Relaxed crystal structures

SrIrF6 (R-3), relaxed in r2SCAN:
{"group": "R-3", "cell": {"a": 5.365, "c": 15.367}, "sites": [["Sr", "3a", 0, 0, 0], ["Ir", "3b", 0, 0, 0.5], ["F", "18f", 0.0526, 0.3659, 0.2417]]}

LiIrF5 (C2/c), relaxed in r2SCAN:
{"group": "C2/c", "cell": {"a": 8.262, "b": 6.572, "c": 7.43, "beta": 116.47}, "sites": [["Li", "4e", 0, 0.4688, 0.25], ["Ir", "4a", 0, 0, 0], ["F", "4e", 0, 0.8871, 0.25], ["F", "8f", 0.0354, 0.2809, 0.4574], ["F", "8f", 0.2449, 0.4556, 0.8582]]}

ZnIrF6 (R-3), relaxed in r2SCAN:
{"group": "R-3", "cell": {"a": 4.993, "c": 13.801}, "sites": [["Zn", "3a", 0, 0, 0], ["Ir", "3b", 0, 0, 0.5], ["F", "18f", 0.0097, 0.3592, 0.2491]]}

KIrF6 (R-3), relaxed in r2SCAN:
{"group": "R-3", "cell": {"a": 7.437, "c": 7.307}, "sites": [["K", "3a", 0, 0, 0], ["Ir", "3b", 0, 0, 0.5], ["F", "18f", 0.0632, 0.2295, 0.6524]]}

NaIrF5 (C2/c), relaxed in r2SCAN:
{"group": "C2/c", "cell": {"a": 9.055, "b": 6.647, "c": 7.51, "beta": 114.49}, "sites": [["Na", "4e", 0, 0.4686, 0.25], ["Ir", "4a", 0, 0, 0], ["F", "4e", 0, 0.1041, 0.25], ["F", "8f", 0.0221, 0.2836, 0.9672], ["F", "8f", 0.2301, 0.0304, 0.6249]]}

Na2IrF6 (P-31m), relaxed in r2SCAN:
{"group": "P-31m", "cell": {"a": 5.442, "c": 4.631}, "sites": [["Na", "2c", "1/3", "2/3", 0], ["Ir", "1b", 0, 0, 0.5], ["F", "6k", 0.2953, 0, 0.2622]]}

CaIrF6 (R-3), relaxed in r2SCAN:
{"group": "R-3", "cell": {"a": 5.29, "c": 14.804}, "sites": [["Ca", "3a", 0, 0, 0], ["Ir", "3b", 0, 0, 0.5], ["F", "18f", 0.0325, 0.3752, 0.2441]]}

Li2IrF6 (P-31m), relaxed in r2SCAN:
{"group": "P-31m", "cell": {"a": 4.912, "c": 4.467}, "sites": [["Li", "2c", "1/3", "2/3", 0], ["Ir", "1b", 0, 0, 0.5], ["F", "6k", 0.3236, 0, 0.2474]]}
